Relaxed surfaces of AsIZn2 (Pna21)

Miller indices refer to the conventional cell with roughly a = 7.3 Å, b = 8.4 Å, c = 7.0 Å. A slab's termination, or an adsorbate's site, needn't be the most stable one. Unless it was free, the lattice is the bulk crystal's, which may come from another functional.

A (011) slab (8 As, 8 I and 16 Zn atoms), relaxed in r2SCAN+rVV10 with the first 14 atoms held:
32
Lattice="7.3246 0 0 0 10.9278 0 0 0 23.9025" pbc="T T F"
As 2.983 1.848 9.806
As 0.68 7.312 9.806
Zn 4.389 3.624 10.474
Zn 6.598 9.087 10.474
As 6.645 3.489 11.159
As 4.342 8.953 11.159
Zn 3.297 0.129 11.398
Zn 0.366 5.593 11.398
I 3.013 5.101 12.504
I 0.649 10.565 12.504
Zn 6.959 2.253 13.15
Zn 4.028 7.716 13.15
I 4.312 1.26 13.843
I 6.675 6.724 13.843
I 0.475 3.865 7.085
I 3.187 9.329 7.085
I 6.772 0.121 8.43
Zn 4.139 0.379 8.411
I 4.215 5.585 8.43
Zn 6.847 5.842 8.411
Zn 0.672 2.459 9.463
Zn 2.99 7.922 9.463
Zn 2.981 3.556 15.136
Zn 0.681 9.02 15.136
As 0.655 2.957 15.174
As 3.007 8.421 15.174
Zn 6.188 4.411 15.7
Zn 4.799 9.875 15.7
Zn 0.061 0.973 16.217
Zn 3.601 6.437 16.217
As 4.238 4.366 16.985
As 6.749 9.83 16.985

A (010) slab (8 As, 8 I and 16 Zn atoms), relaxed in r2SCAN+rVV10:
32
Lattice="6.9536 0 0 0 7.3246 0 0 0 29.6774" pbc="T T F"
As 3.397 6.762 6.842
I 0.035 4.254 7.461
Zn 2.595 4.842 7.903
Zn 5.292 7.062 8.154
Zn 2.019 0.336 8.514
I 3.511 2.983 9.525
As 6.901 0.674 9.572
Zn 6.505 3.006 9.832
Zn 6.456 6.574 11.431
I 3.585 6.631 11.634
As 0.112 4.316 11.714
Zn 2.437 4.063 12.078
Zn 5.893 3.252 13.461
I 0.132 0.622 13.789
As 3.582 2.907 13.786
Zn 3.03 0.618 14.045
Zn 3.03 4.28 15.633
I 0.132 4.284 15.888
As 3.582 6.57 15.891
Zn 5.893 6.915 16.216
Zn 2.437 0.401 17.599
As 0.112 0.653 17.963
I 3.585 2.969 18.043
Zn 6.456 2.912 18.246
Zn 6.505 6.668 19.846
As 6.901 4.336 20.106
I 3.511 6.646 20.153
Zn 2.019 3.999 21.164
Zn 5.292 3.4 21.524
Zn 2.595 1.179 21.775
I 0.035 0.591 22.217
As 3.397 3.1 22.835

A (011) slab (8 As, 8 I and 16 Zn atoms), relaxed in r2SCAN+rVV10 with the first 14 atoms held:
32
Lattice="7.3246 0 0 0 10.9278 0 0 0 23.9437" pbc="T T F"
I 3.013 5.101 10.101
I 0.649 10.565 10.101
Zn 6.959 2.253 10.746
Zn 4.028 7.716 10.746
I 4.312 1.26 11.44
I 6.675 6.724 11.44
Zn 2.936 3.535 12.504
Zn 0.726 8.998 12.504
As 0.68 2.888 12.766
As 2.983 8.351 12.766
Zn 6.598 4.663 13.435
Zn 4.389 10.127 13.435
As 4.342 4.528 14.12
As 6.645 9.992 14.12
As 3.098 1.557 6.885
As 0.564 7.021 6.885
Zn 1.261 2.619 7.769
Zn 2.401 8.083 7.769
Zn 4.664 2.92 7.893
Zn 6.323 8.384 7.893
As 6.718 3.563 8.79
As 4.269 9.027 8.79
Zn 3.266 0.288 8.915
Zn 0.396 5.752 8.915
Zn 0.396 1.207 14.468
Zn 3.266 6.671 14.468
I 2.976 0.6 15.526
I 0.686 6.064 15.526
Zn 4.544 2.717 15.571
Zn 6.443 8.181 15.571
I 6.673 2.111 16.871
I 4.314 7.574 16.871

A (100) slab (8 As, 8 I and 16 Zn atoms), relaxed in r2SCAN+rVV10:
32
Lattice="6.9536 0 0 0 8.43 0 0 0 26.7196" pbc="T T F"
As 3.353 3.024 6.716
I 3.463 7.357 7.224
Zn 5.347 3.713 7.668
Zn 2.34 4.808 7.886
Zn 5.927 7.151 7.998
I 0.017 1.074 8.467
As 0.044 5.144 8.524
Zn 3.108 1.664 8.611
Zn 6.44 5.466 10.835
As 3.549 1.085 10.851
I 3.562 5.241 10.881
Zn 5.869 0.733 11.151
Zn 2.396 7.674 11.792
As 0.079 7.356 12.134
I 0.1 3.127 12.238
Zn 2.994 2.86 12.31
Zn 6.47 7.075 14.41
I 3.577 7.342 14.482
As 3.555 3.141 14.586
Zn 5.873 3.459 14.927
Zn 2.393 4.948 15.569
I 0.085 1.026 15.839
Zn 2.964 1.251 15.885
As 0.072 5.3 15.868
Zn 6.585 5.879 18.109
As 3.521 0.929 18.195
I 3.494 5.289 18.253
Zn 2.451 2.936 18.721
Zn 5.816 0.593 18.834
Zn 1.87 7.928 19.051
I 6.94 3.142 19.496
As 6.83 7.239 20.004

A (120) slab (12 As, 12 I and 24 Zn atoms), relaxed in r2SCAN+rVV10:
48
Lattice="6.9536 0 0 0 16.9016 0 0 0 23.6072" pbc="T T F"
As 6.808 12.72 6.715
As 0.009 0.224 6.991
I 0.032 8.452 7.432
I 0.026 4.235 7.464
Zn 6.563 14.883 7.599
Zn 1.693 12.006 7.905
Zn 2.073 16.74 7.961
Zn 5.423 11.429 8.052
Zn 2.46 4.477 8.186
Zn 2.564 8.434 8.212
I 3.594 2.108 8.689
As 3.651 6.398 8.699
As 3.35 10.599 8.776
I 3.59 14.833 8.816
Zn 6.674 1.499 8.941
Zn 6.034 6.444 9.026
Zn 2.531 6.386 10.837
As 0.157 6.361 11.138
Zn 2.925 10.887 11.11
As 0.127 2.121 11.177
I 0.075 10.601 11.173
I 0.135 14.801 11.203
Zn 2.465 1.853 11.462
Zn 2.878 14.786 11.689
Zn 6.355 4.259 11.919
Zn 5.941 0.291 12.145
As 3.604 0.023 12.43
I 3.612 4.245 12.404
I 3.552 8.444 12.434
Zn 6.402 8.159 12.498
As 3.633 12.685 12.47
Zn 6.008 12.66 12.77
Zn 2.557 12.601 14.581
Zn 3.197 0.645 14.666
I 0.113 4.213 14.791
As 6.826 8.447 14.831
I 0.118 0.036 14.918
As 0.174 12.647 14.908
Zn 6.041 10.611 15.395
Zn 5.937 14.568 15.421
Zn 5.55 2.305 15.647
Zn 1.946 7.617 15.555
Zn 5.17 7.04 15.702
Zn 3.086 4.162 16.008
I 3.502 14.811 16.143
I 3.509 10.594 16.176
As 3.486 1.919 16.617
As 3.331 6.325 16.892

A (011) slab (12 As, 12 I and 24 Zn atoms), relaxed in r2SCAN+rVV10 with the first 22 atoms held:
48
Lattice="7.3246 0 0 0 10.9278 0 0 0 29.2666" pbc="T T F"
As 6.645 3.489 11.159
As 4.342 8.953 11.159
Zn 3.297 0.129 11.398
Zn 0.366 5.593 11.398
I 3.013 5.101 12.504
I 0.649 10.565 12.504
Zn 6.959 2.253 13.15
Zn 4.028 7.716 13.15
I 4.312 1.26 13.843
I 6.675 6.724 13.843
Zn 2.936 3.535 14.908
Zn 0.726 8.998 14.908
As 0.68 2.888 15.17
As 2.983 8.351 15.17
Zn 6.598 4.663 15.838
Zn 4.389 10.127 15.838
As 4.342 4.528 16.523
As 6.645 9.992 16.523
Zn 0.366 1.169 16.762
Zn 3.297 6.633 16.762
I 3.013 0.677 17.868
I 0.649 6.141 17.868
I 0.487 3.898 7.075
I 3.175 9.362 7.075
I 6.728 0.147 8.42
Zn 4.085 0.427 8.42
I 4.259 5.611 8.42
Zn 6.902 5.891 8.42
Zn 0.623 2.474 9.431
Zn 3.039 7.938 9.431
As 2.922 1.888 9.82
As 0.74 7.352 9.82
Zn 4.398 3.628 10.448
Zn 6.589 9.092 10.448
Zn 3.962 3.228 18.444
Zn 7.025 8.692 18.444
I 6.684 2.257 19.284
I 4.303 7.721 19.284
As 3.009 3.928 20.512
As 0.654 9.392 20.512
Zn 0.682 4.468 20.66
Zn 2.98 9.932 20.66
Zn 4.785 5.376 21.095
Zn 6.202 10.84 21.095
Zn 3.624 1.954 21.569
Zn 0.038 7.418 21.569
As 6.713 5.382 22.419
As 4.274 10.846 22.419
